Relaxed crystal structures

Y6IrCd5 (Immm), relaxed in r2SCAN:
{"group": "Immm", "cell": {"a": 5.149, "b": 7.488, "c": 15.442}, "sites": [["Y", "4g", 0, 0.2241, 0], ["Y", "8l", 0, 0.2669, 0.3447], ["Ir", "2b", 0, 0.5, 0.5], ["Cd", "2c", 0.5, 0.5, 0], ["Cd", "4i", 0, 0, 0.185], ["Cd", "4j", 0.5, 0, 0.333]]}

Y6IrHg5 (Immm), relaxed in r2SCAN:
{"group": "Immm", "cell": {"a": 5.139, "b": 7.39, "c": 15.398}, "sites": [["Y", "4g", 0, 0.2281, 0], ["Y", "8l", 0, 0.2642, 0.3431], ["Ir", "2b", 0, 0.5, 0.5], ["Hg", "2c", 0.5, 0.5, 0], ["Hg", "4i", 0, 0, 0.1823], ["Hg", "4j", 0.5, 0, 0.3345]]}

YHg (Pm-3m), relaxed in revTPSS:
{"group": "Pm-3m", "cell": {"a": 3.685}, "sites": [["Y", "1a", 0, 0, 0], ["Hg", "1b", 0.5, 0.5, 0.5]]}

Sc2MgTi4Ir5 (Immm), no spin, relaxed in r2SCAN:
{"group": "Immm", "cell": {"a": 4.348, "b": 6.691, "c": 13.077}, "sites": [["Sc", "4g", 0, 0.2609, 0], ["Ti", "8l", 0, 0.2463, 0.3272], ["Mg", "2b", 0, 0.5, 0.5], ["Ir", "2c", 0.5, 0.5, 0], ["Ir", "4i", 0, 0, 0.1688], ["Ir", "4j", 0.5, 0, 0.3267]]}
